Relaxed structures from a DFT study of In on B's site at the intrinsic stacking fault on (111) in BN (F-43m)

They can include metastable forms and reference structures, such as a clean host or a free molecule. Learned potentials proposed many of the starting structures, and made any amorphous part.

A guest at one site (B131InN132), relaxed in r2SCAN:
264
Lattice="7.6573 -4.4209 0 0 8.8419 0 0 0 22.9619" pbc="T T T"
N 3.83 -2.211 1.545
N 6.382 -2.211 1.545
N 0.001 -0.001 1.545
N 2.553 0 1.546
N 5.106 -0.001 1.545
N 1.277 2.21 1.546
N 3.829 2.21 1.546
N 6.382 2.21 1.545
N 0.001 4.42 1.545
N 2.553 4.421 1.545
N 5.105 4.42 1.545
N 1.277 6.631 1.545
B 5.106 -2.948 2.064
B 1.277 -0.737 2.064
B 3.83 -0.737 2.064
B 6.382 -0.737 2.064
B 0.001 1.473 2.064
B 2.553 1.473 2.064
B 5.105 1.473 2.064
B 1.277 3.684 2.064
B 3.829 3.684 2.064
B 6.382 3.684 2.064
B 0.001 5.894 2.064
B 2.553 5.895 2.064
N 5.106 -2.948 3.621
N 1.277 -0.737 3.622
N 3.829 -0.737 3.622
N 6.382 -0.737 3.622
N 0.001 1.473 3.622
N 2.553 1.473 3.623
N 5.105 1.473 3.622
N 1.277 3.683 3.622
N 3.829 3.683 3.622
N 6.382 3.684 3.622
N 0.001 5.894 3.621
N 2.553 5.894 3.622
B 6.382 -3.684 4.14
B 2.553 -1.473 4.141
B 5.105 -1.474 4.14
B 1.277 0.737 4.142
B 3.829 0.737 4.142
B 6.382 0.737 4.14
B 0.001 2.947 4.141
B 2.553 2.946 4.142
B 5.105 2.947 4.141
B 1.277 5.157 4.14
B 3.829 5.157 4.14
B 0.001 7.368 4.14
N 6.382 -3.684 5.697
N 2.553 -1.474 5.7
N 5.105 -1.474 5.697
N 1.277 0.737 5.702
N 3.829 0.737 5.702
N 6.381 0.737 5.697
N 0.001 2.947 5.7
N 2.553 2.946 5.702
N 5.105 2.947 5.7
N 1.277 5.157 5.697
N 3.83 5.157 5.697
N 0.002 7.368 5.697
B 6.38 -2.21 6.215
B 0 -0.001 6.217
B 2.553 0.001 6.222
B 5.106 -0.001 6.217
B 7.656 0 6.215
B 1.278 2.209 6.222
B 3.828 2.209 6.222
B 6.383 2.211 6.215
B 2.553 4.421 6.217
B 5.108 4.421 6.215
B 1.277 6.629 6.215
B 3.829 6.629 6.215
N 6.378 -2.208 7.771
N 2.553 -0.001 7.784
N 5.107 -0.001 7.775
N 7.654 0.002 7.771
N 1.276 2.21 7.784
N 3.83 2.21 7.784
N 6.386 2.212 7.771
N 2.553 4.422 7.775
N 5.11 4.422 7.771
N 1.277 6.626 7.771
N 3.829 6.626 7.771
N -0.001 8.841 7.775
B 5.106 -2.948 8.291
B 7.649 -2.945 8.29
B 3.831 -0.747 8.29
B 6.381 -0.737 8.295
B 2.553 1.473 8.316
B 5.115 1.476 8.29
B 1.27 3.69 8.29
B 3.837 3.69 8.29
B 6.383 3.684 8.295
B 0.001 5.894 8.291
B 2.553 5.893 8.295
B 1.275 8.095 8.29
N 7.634 -2.945 9.838
N 3.839 -0.759 9.838
N 5.129 1.476 9.838
N 1.263 3.703 9.838
N 3.843 3.703 9.838
N 1.267 8.083 9.838
N 5.106 -2.948 9.853
N 6.385 -0.739 9.862
N 2.553 1.473 9.898
N 6.379 3.682 9.862
N 0.001 5.894 9.853
N 2.553 5.898 9.862
B 2.553 -1.472 10.38
B 5.119 -1.489 10.386
B 1.206 0.695 10.355
B 3.901 0.695 10.355
B 6.402 0.732 10.386
B 0.003 2.946 10.38
B 5.104 2.946 10.381
B 7.645 2.932 10.386
B 2.553 3.029 10.355
B 1.271 5.176 10.386
B 3.836 5.176 10.386
B 6.362 5.153 10.386
N 0.988 0.57 11.854
N 4.118 0.57 11.854
N 2.553 3.28 11.854
N 2.553 -1.455 11.963
N 5.15 -1.522 11.975
N 6.445 0.722 11.975
N 0.017 2.937 11.963
N 5.089 2.937 11.963
N 7.614 2.899 11.975
N 6.319 5.143 11.975
N 1.258 5.219 11.975
N 3.848 5.219 11.975
B 7.582 -2.988 12.484
B 5.106 -2.948 12.509
B 3.902 -0.783 12.484
B 6.407 -0.752 12.501
B 5.182 1.433 12.484
In 2.553 1.473 12.525
B 6.357 3.669 12.501
B 1.274 3.77 12.484
B 3.833 3.77 12.484
B 0.001 5.894 12.509
B 2.553 5.923 12.501
B 1.204 8.059 12.484
N 5.106 -2.948 14.096
N 1.27 -0.733 14.091
N 3.836 -0.733 14.091
N 6.389 -0.742 14.086
N 0.001 1.465 14.091
N 5.105 1.465 14.091
N 1.284 3.688 14.091
N 3.822 3.687 14.091
N 6.374 3.679 14.086
N 0.001 5.894 14.096
N 2.553 5.903 14.086
N 2.553 1.473 14.44
B 2.553 -1.47 14.61
B 5.112 -1.475 14.62
B 6.386 0.732 14.62
B 0.004 2.945 14.61
B 5.102 2.945 14.61
B 7.652 2.946 14.62
B 1.279 5.163 14.62
B 3.828 5.163 14.62
B 6.378 5.153 14.62
B 1.258 0.726 14.708
B 3.848 0.726 14.708
B 2.553 2.968 14.708
N 2.553 -1.47 16.182
N 5.112 -1.475 16.186
N 1.247 0.719 16.246
N 3.86 0.719 16.246
N 6.386 0.732 16.186
N 0.004 2.945 16.182
N 5.102 2.945 16.182
N 7.652 2.946 16.186
N 2.553 2.982 16.245
N 1.279 5.163 16.186
N 3.828 5.163 16.186
N 6.378 5.153 16.186
B 3.832 -2.208 16.704
B 6.383 -2.214 16.704
B 2.553 -0.008 16.734
B 5.121 -0.009 16.733
B 1.27 2.214 16.734
B 3.836 2.214 16.734
B 6.38 2.207 16.704
B 0.004 4.421 16.704
B 2.553 4.438 16.733
B 5.102 4.421 16.704
B 7.643 4.412 16.733
B 1.275 6.634 16.704
N 3.83 -2.208 18.27
N 6.384 -2.213 18.27
N 2.553 -0.004 18.285
N 5.116 -0.006 18.286
N 1.274 2.212 18.285
N 3.833 2.212 18.285
N 6.38 2.208 18.27
N 0.003 4.42 18.27
N 2.553 4.432 18.286
N 5.103 4.42 18.27
N 7.648 4.415 18.286
N 1.276 6.633 18.27
B 5.106 -2.948 18.788
B 7.654 -2.95 18.798
B 3.833 -0.739 18.798
B 6.387 -0.74 18.796
B 2.553 1.473 18.799
B 5.109 1.471 18.798
B 1.277 3.688 18.798
B 3.83 3.688 18.798
B 6.377 3.681 18.796
B 0.001 5.894 18.788
B 2.553 5.9 18.796
B 1.274 8.102 18.798
N 5.106 -2.948 20.35
N 3.831 -0.738 20.355
N 6.385 -0.739 20.354
N -0.001 1.473 20.355
N 2.553 1.473 20.355
N 5.107 1.473 20.355
N 1.277 3.685 20.355
N 3.83 3.685 20.355
N 6.379 3.682 20.354
N 0.001 5.894 20.35
N 2.553 5.898 20.354
N 1.276 8.104 20.355
B 2.553 -1.473 20.874
B 5.107 -1.475 20.872
B 1.276 0.736 20.873
B 3.83 0.736 20.873
B 6.383 0.736 20.872
B 0.001 2.947 20.874
B 2.553 2.948 20.873
B 5.105 2.947 20.874
B 1.277 5.159 20.872
B 3.83 5.159 20.872
B 6.38 5.157 20.872
B -0.001 7.367 20.872
N 6.381 -3.685 22.43
N 2.553 -1.473 22.431
N 5.106 -1.474 22.43
N 1.277 0.736 22.431
N 3.83 0.736 22.431
N 6.383 0.736 22.43
N 0.001 2.947 22.431
N 2.553 2.947 22.431
N 5.105 2.947 22.431
N 1.277 5.158 22.43
N 3.83 5.158 22.43
N 0 7.367 22.43
B 3.83 -2.211 22.949
B 6.382 -2.211 22.949
B 0 -0.001 22.949
B 2.553 0 22.949
B 5.106 -0.001 22.949
B 1.277 2.21 22.949
B 3.829 2.21 22.949
B 6.382 2.21 22.949
B 0.001 4.421 22.949
B 2.553 4.421 22.949
B 5.105 4.421 22.949
B 1.277 6.631 22.949

A guest at one site (B131InN132), relaxed in r2SCAN:
264
Lattice="7.6573 -4.4209 0 0 8.8419 0 0 0 22.9619" pbc="T T T"
N 3.829 -2.21 1.537
N 6.382 -2.211 1.538
N 0.001 0 1.537
N 2.553 0 1.537
N 5.105 0 1.537
N 1.277 2.21 1.537
N 3.829 2.21 1.538
N 6.382 2.21 1.537
N 0.001 4.421 1.537
N 2.553 4.421 1.537
N 5.106 4.421 1.537
N 1.277 6.631 1.538
B 5.105 -2.947 2.056
B 1.277 -0.736 2.056
B 3.828 -0.736 2.054
B 6.382 -0.737 2.056
B 0.001 1.473 2.056
B 2.553 1.473 2.056
B 5.106 1.474 2.056
B 1.277 3.683 2.054
B 3.829 3.684 2.056
B 6.383 3.685 2.054
B 0 5.894 2.056
B 2.553 5.894 2.056
N 5.105 -2.947 3.615
N 1.277 -0.736 3.615
N 3.827 -0.736 3.611
N 6.381 -0.736 3.615
N 0.001 1.473 3.615
N 2.553 1.473 3.615
N 5.106 1.474 3.615
N 1.277 3.682 3.611
N 3.83 3.685 3.615
N 6.384 3.685 3.611
N 0.001 5.894 3.615
N 2.553 5.894 3.615
B 6.382 -3.684 4.132
B 2.553 -1.473 4.132
B 5.1 -1.471 4.129
B 1.277 0.737 4.136
B 3.829 0.737 4.132
B 6.382 0.737 4.134
B 0.001 2.947 4.132
B 2.553 2.947 4.132
B 5.111 2.95 4.129
B 1.277 5.152 4.129
B 3.829 5.158 4.134
B 0.001 7.369 4.132
N 6.381 -3.682 5.691
N 5.095 -1.467 5.683
N 7.656 -1.475 5.691
N 1.277 0.737 5.699
N 3.83 0.739 5.691
N 6.382 0.737 5.695
N 2.555 2.946 5.691
N 5.116 2.954 5.683
N 1.277 5.145 5.683
N 3.829 5.158 5.695
N 0.003 7.367 5.691
N 2.551 7.367 5.691
B 6.364 -2.2 6.194
B 0.001 0 6.216
B 2.553 0 6.216
B 5.101 0.004 6.211
B 7.656 -0.006 6.211
B 1.277 2.21 6.216
B 3.847 2.221 6.194
B 6.388 2.212 6.211
B 2.555 4.415 6.211
B 5.11 4.425 6.211
B 1.277 6.611 6.194
B 3.823 6.633 6.211
N 6.343 -2.188 7.731
N 3.868 2.233 7.731
N 1.277 6.587 7.731
N 2.556 -0.002 7.783
N 5.099 0.01 7.776
N 7.653 -0.011 7.776
N 1.277 2.214 7.783
N 6.394 2.211 7.776
N 2.558 4.41 7.776
N 5.112 4.431 7.776
N 7.655 4.419 7.783
N 3.817 6.632 7.776
B 5.085 -2.936 8.292
B 7.594 -2.911 8.262
B 3.824 -0.734 8.303
B 6.362 -0.725 8.292
B 2.617 1.51 8.262
B 5.126 1.485 8.292
B 1.277 3.678 8.303
B 3.849 3.696 8.292
B 6.387 3.687 8.303
B 0 5.871 8.292
B 2.554 5.871 8.292
B 1.277 8.031 8.262
N 7.381 -2.787 9.758
N 2.83 1.634 9.758
N 1.277 7.785 9.758
N 3.815 -0.729 9.87
N 6.337 -0.695 9.872
N 7.644 1.414 9.872
N 5.164 1.491 9.872
N 1.277 3.668 9.87
N 3.874 3.726 9.872
N 6.396 3.692 9.87
N 2.567 5.835 9.872
N 5.047 5.912 9.872
B 5.08 -1.459 10.402
B 7.586 -1.429 10.382
In 1.277 0.737 10.428
B 6.382 0.737 10.399
B 3.904 0.777 10.381
B 7.655 2.862 10.382
B 2.625 2.992 10.382
B 5.131 2.962 10.402
B 1.277 5.129 10.402
B 3.829 5.158 10.399
B 6.307 5.198 10.382
B 2.556 7.283 10.382
N 6.383 -3.676 11.991
N 5.099 -1.47 11.986
N 7.652 -1.478 11.991
N 3.828 0.745 11.991
N 6.382 0.737 11.989
N 2.559 2.943 11.991
N 5.112 2.951 11.986
N 1.277 5.151 11.986
N 3.829 5.158 11.989
N 0.008 7.365 11.991
N 2.546 7.365 11.991
N 1.277 0.737 12.336
B 5.101 -2.945 12.521
B 3.827 -0.735 12.516
B 6.377 -0.734 12.521
B 5.11 1.476 12.521
B 1.277 3.681 12.516
B 3.834 3.687 12.521
B 6.384 3.686 12.516
B 0.001 5.89 12.521
B 2.553 5.89 12.521
B 7.64 -2.937 12.612
B 2.571 1.484 12.612
B 1.277 8.084 12.612
N 5.1 -2.945 14.1
N 3.825 -0.734 14.101
N 6.377 -0.734 14.1
N 5.111 1.476 14.1
N 1.277 3.679 14.101
N 3.834 3.687 14.1
N 6.386 3.687 14.101
N 0 5.889 14.1
N 2.553 5.889 14.1
N 7.63 -2.931 14.162
N 2.581 1.49 14.162
N 1.277 8.072 14.162
B 5.102 -1.471 14.623
B 7.65 -1.465 14.644
B 3.841 0.739 14.644
B 6.382 0.737 14.623
B 5.109 2.95 14.623
B 7.654 2.936 14.644
B 2.561 2.956 14.644
B 1.277 5.153 14.623
B 3.829 5.158 14.623
B 6.37 5.16 14.644
B 2.557 7.357 14.644
B 1.277 0.737 14.663
N 2.559 -1.478 16.199
N 5.106 -1.474 16.187
N 1.277 0.737 16.206
N 3.836 0.734 16.199
N 6.382 0.737 16.188
N 5.105 2.947 16.187
N 7.652 2.943 16.199
N 0 2.955 16.199
N 2.554 2.955 16.199
N 1.277 5.158 16.187
N 3.829 5.158 16.188
N 6.375 5.155 16.199
B 3.832 -2.212 16.712
B 6.38 -2.209 16.712
B 2.557 -0.002 16.717
B 5.109 -0.002 16.712
B 1.277 2.215 16.717
B 3.831 2.212 16.712
B 6.379 2.209 16.712
B 0 4.424 16.712
B 2.553 4.424 16.712
B 5.102 4.419 16.712
B 7.654 4.418 16.717
B 1.277 6.629 16.712
N 3.831 -2.212 18.271
N 6.381 -2.21 18.27
N 2.555 -0.001 18.272
N 5.107 -0.001 18.271
N 1.277 2.212 18.272
N 3.83 2.211 18.27
N 6.38 2.209 18.271
N 0.001 4.423 18.271
N 2.553 4.423 18.271
N 5.103 4.42 18.271
N 7.656 4.42 18.272
N 1.277 6.631 18.27
B 5.106 -2.948 18.789
B 1.277 -0.738 18.789
B 3.831 -0.738 18.789
B 6.382 -0.736 18.789
B 0 1.474 18.789
B 2.554 1.474 18.789
B 5.105 1.473 18.789
B 1.277 3.686 18.789
B 3.829 3.684 18.789
B 6.38 3.683 18.789
B 0 5.895 18.789
B 2.554 5.895 18.789
N 5.106 -2.948 20.347
N 1.277 -0.737 20.347
N 3.83 -0.737 20.347
N 6.382 -0.737 20.347
N 0 1.474 20.347
N 2.553 1.474 20.347
N 5.105 1.473 20.347
N 1.277 3.685 20.347
N 3.829 3.684 20.347
N 6.381 3.684 20.347
N 0 5.895 20.347
N 2.553 5.895 20.347
B 6.382 -3.684 20.865
B 2.553 -1.474 20.865
B 5.106 -1.474 20.865
B 1.277 0.737 20.865
B 3.829 0.737 20.865
B 6.382 0.737 20.865
B 0.001 2.948 20.865
B 2.553 2.948 20.865
B 5.105 2.947 20.865
B 1.277 5.158 20.865
B 3.829 5.158 20.865
B 0 7.368 20.865
N 6.382 -3.684 22.423
N 2.553 -1.474 22.423
N 5.106 -1.474 22.424
N 1.277 0.737 22.422
N 3.829 0.737 22.423
N 6.382 0.737 22.423
N 0.001 2.947 22.423
N 2.553 2.947 22.423
N 5.105 2.947 22.424
N 1.277 5.158 22.424
N 3.829 5.158 22.423
N 0.001 7.368 22.423
B 3.829 -2.211 22.941
B 6.382 -2.211 22.942
B 0.001 0 22.941
B 2.553 0 22.941
B 5.106 0 22.941
B 1.277 2.21 22.941
B 3.829 2.21 22.942
B 6.382 2.21 22.941
B 0.001 4.421 22.941
B 2.553 4.421 22.941
B 5.105 4.421 22.941
B 1.277 6.632 22.942

A guest at one site (B131InN132), relaxed in r2SCAN:
264
Lattice="7.6573 -4.4209 0 0 8.8419 0 0 0 22.9619" pbc="T T T"
N 3.83 -2.212 1.553
N 6.382 -2.212 1.554
N 0 -0.001 1.553
N 2.553 -0.001 1.553
N 5.106 -0.001 1.553
N 1.277 2.21 1.553
N 3.829 2.209 1.554
N 6.381 2.209 1.553
N 0 4.421 1.553
N 2.553 4.421 1.553
N 5.105 4.42 1.553
N 1.277 6.631 1.554
B 5.106 -2.948 2.071
B 1.277 -0.737 2.071
B 3.83 -0.738 2.071
B 6.382 -0.738 2.071
B 0.001 1.473 2.071
B 2.553 1.473 2.071
B 5.105 1.473 2.071
B 1.277 3.684 2.071
B 3.829 3.683 2.071
B 6.381 3.683 2.071
B 0 5.894 2.071
B 2.553 5.894 2.071
N 5.106 -2.948 3.629
N 1.277 -0.737 3.63
N 3.829 -0.738 3.629
N 6.382 -0.738 3.629
N 0.001 1.473 3.63
N 2.553 1.473 3.63
N 5.105 1.473 3.629
N 1.277 3.684 3.629
N 3.829 3.683 3.629
N 6.381 3.683 3.629
N 0 5.894 3.629
N 2.553 5.894 3.629
B 6.382 -3.685 4.148
B 2.553 -1.474 4.148
B 5.106 -1.475 4.147
B 1.277 0.736 4.148
B 3.829 0.736 4.148
B 6.382 0.736 4.147
B 0.001 2.946 4.148
B 2.553 2.946 4.148
B 5.105 2.946 4.147
B 1.277 5.157 4.147
B 3.829 5.157 4.147
B 0.001 7.368 4.148
N 6.382 -3.685 5.706
N 2.553 -1.474 5.706
N 5.106 -1.475 5.705
N 1.277 0.736 5.707
N 3.829 0.736 5.706
N 6.382 0.736 5.705
N 0.001 2.946 5.706
N 2.553 2.946 5.706
N 5.105 2.946 5.705
N 1.277 5.157 5.705
N 3.829 5.157 5.705
N 0.001 7.368 5.706
B 3.829 -2.211 6.223
B 6.382 -2.211 6.224
B 0.001 0 6.225
B 2.553 0 6.225
B 5.105 -0.001 6.223
B 1.277 2.209 6.225
B 3.829 2.209 6.224
B 6.382 2.21 6.223
B 0 4.42 6.223
B 2.553 4.42 6.223
B 5.105 4.42 6.223
B 1.277 6.631 6.224
N 3.829 -2.211 7.78
N 6.382 -2.211 7.783
N 0.001 -0.001 7.785
N 2.553 -0.001 7.785
N 5.105 0 7.78
N 1.277 2.209 7.785
N 3.829 2.21 7.783
N 6.382 2.21 7.78
N 0 4.42 7.78
N 2.553 4.42 7.78
N 5.105 4.421 7.78
N 1.277 6.631 7.783
B 5.104 -2.947 8.298
B 1.277 -0.736 8.305
B 3.83 -0.738 8.298
B 6.38 -0.737 8.298
B 0.002 1.472 8.305
B 2.552 1.472 8.305
B 5.106 1.474 8.298
B 1.277 3.685 8.298
B 3.831 3.684 8.298
B 6.381 3.683 8.298
B 0.001 5.892 8.298
B 2.553 5.892 8.298
N 5.103 -2.947 9.856
N 3.832 -0.739 9.854
N 6.379 -0.736 9.856
N 0 1.473 9.866
N 2.554 1.473 9.866
N 5.108 1.474 9.856
N 1.277 3.687 9.854
N 3.832 3.685 9.856
N 6.378 3.682 9.854
N 0 5.891 9.856
N 2.553 5.891 9.856
N 1.277 8.104 9.866
B 5.106 -1.474 10.383
B 7.656 -1.465 10.377
B 1.277 0.736 10.402
B 3.838 0.733 10.377
B 6.382 0.736 10.38
B 5.105 2.946 10.383
B 7.651 2.94 10.377
B 2.555 2.956 10.377
B 1.277 5.157 10.383
B 3.829 5.157 10.38
B 6.372 5.154 10.377
B 2.56 7.361 10.377
N 7.649 -1.451 11.937
N 3.854 0.733 11.937
N 7.643 2.927 11.937
N 2.562 2.97 11.937
N 6.357 5.154 11.937
N 2.568 7.348 11.937
N 5.103 -1.473 11.962
N 1.277 0.736 11.995
N 6.382 0.736 11.954
N 5.108 2.948 11.962
N 1.277 5.154 11.962
N 3.829 5.157 11.954
B 7.585 -2.906 12.455
B 3.828 -0.737 12.483
B 6.369 -0.722 12.489
B 2.626 1.515 12.455
B 5.125 1.476 12.489
B 7.651 1.454 12.489
B 1.277 3.682 12.483
B 3.842 3.699 12.489
B 6.383 3.684 12.483
B 2.56 5.875 12.489
B 5.085 5.897 12.489
B 1.277 8.02 12.455
N 7.367 -2.78 13.953
N 2.844 1.641 13.953
N 1.277 7.768 13.953
N 3.814 -0.729 14.064
N 6.339 -0.69 14.078
N 7.638 1.412 14.078
N 5.168 1.486 14.078
N 1.277 3.666 14.064
N 3.872 3.731 14.078
N 6.397 3.692 14.064
N 2.572 5.833 14.078
N 5.043 5.907 14.078
B 5.082 -1.461 14.601
B 7.59 -1.425 14.582
In 1.277 0.736 14.61
B 6.382 0.736 14.608
B 3.905 0.771 14.582
B 7.649 2.863 14.582
B 2.621 2.995 14.582
B 5.129 2.96 14.601
B 1.277 5.13 14.601
B 3.829 5.157 14.608
B 6.305 5.191 14.582
B 2.561 7.284 14.582
N 6.381 -3.678 16.177
N 5.098 -1.47 16.173
N 7.651 -1.478 16.177
N 3.829 0.743 16.177
N 6.382 0.736 16.183
N 2.559 2.943 16.177
N 5.113 2.951 16.173
N 1.277 5.148 16.173
N 3.829 5.157 16.183
N 0.007 7.364 16.177
N 2.547 7.364 16.177
N 1.277 0.736 16.526
B 6.377 -2.208 16.7
B 5.105 0.001 16.703
B 3.834 2.213 16.7
B 6.383 2.209 16.703
B -0.001 4.419 16.703
B 2.554 4.419 16.703
B 5.106 4.422 16.703
B 1.277 6.625 16.7
B 3.828 6.63 16.703
B 2.569 -0.01 16.789
B 1.277 2.228 16.789
B 7.642 4.411 16.789
N 3.832 -2.212 18.272
N 6.381 -2.211 18.27
N 2.583 -0.018 18.327
N 5.108 -0.003 18.272
N 1.277 2.245 18.327
N 3.83 2.21 18.27
N 6.379 2.209 18.272
N 0.001 4.423 18.272
N 2.552 4.423 18.272
N 5.103 4.418 18.272
N 7.627 4.403 18.327
N 1.277 6.63 18.27
B 7.65 -2.943 18.817
B 3.843 -0.746 18.817
B 6.383 -0.736 18.791
B 2.561 1.477 18.817
B 5.106 1.471 18.791
B 7.656 1.474 18.791
B 1.277 3.7 18.817
B 3.827 3.685 18.791
B 6.368 3.675 18.817
B 2.555 5.895 18.791
B 5.105 5.892 18.791
B 1.277 8.095 18.817
N 7.654 -2.946 20.368
N 3.839 -0.743 20.37
N 6.383 -0.737 20.355
N 2.556 1.475 20.368
N 5.105 1.471 20.355
N 1.277 3.695 20.37
N 3.827 3.683 20.355
N 6.372 3.678 20.37
N 0 5.895 20.355
N 2.554 5.895 20.355
N 5.106 5.892 20.355
N 1.277 8.1 20.368
B 2.556 -1.477 20.882
B 5.11 -1.477 20.881
B 1.277 0.736 20.882
B 3.833 0.734 20.882
B 6.382 0.736 20.874
B 5.101 2.944 20.881
B 7.654 2.944 20.882
B 0 2.951 20.882
B 2.553 2.951 20.882
B 1.277 5.162 20.881
B 3.829 5.157 20.874
B 6.378 5.155 20.882
N 2.554 -1.475 22.439
N 5.109 -1.476 22.439
N 1.277 0.736 22.439
N 3.831 0.736 22.439
N 6.382 0.736 22.435
N 0 2.948 22.439
N 2.553 2.948 22.439
N 5.102 2.945 22.439
N 1.277 5.161 22.439
N 3.829 5.157 22.435
N 6.38 5.156 22.439
N -0.001 7.367 22.439
B 3.83 -2.212 22.956
B 6.382 -2.211 22.958
B 2.554 -0.001 22.957
B 5.107 -0.001 22.956
B 1.277 2.211 22.957
B 3.829 2.209 22.958
B 6.38 2.209 22.956
B 0 4.422 22.956
B 2.553 4.422 22.956
B 5.104 4.419 22.956
B 1.277 6.631 22.958
B 0 8.841 22.957
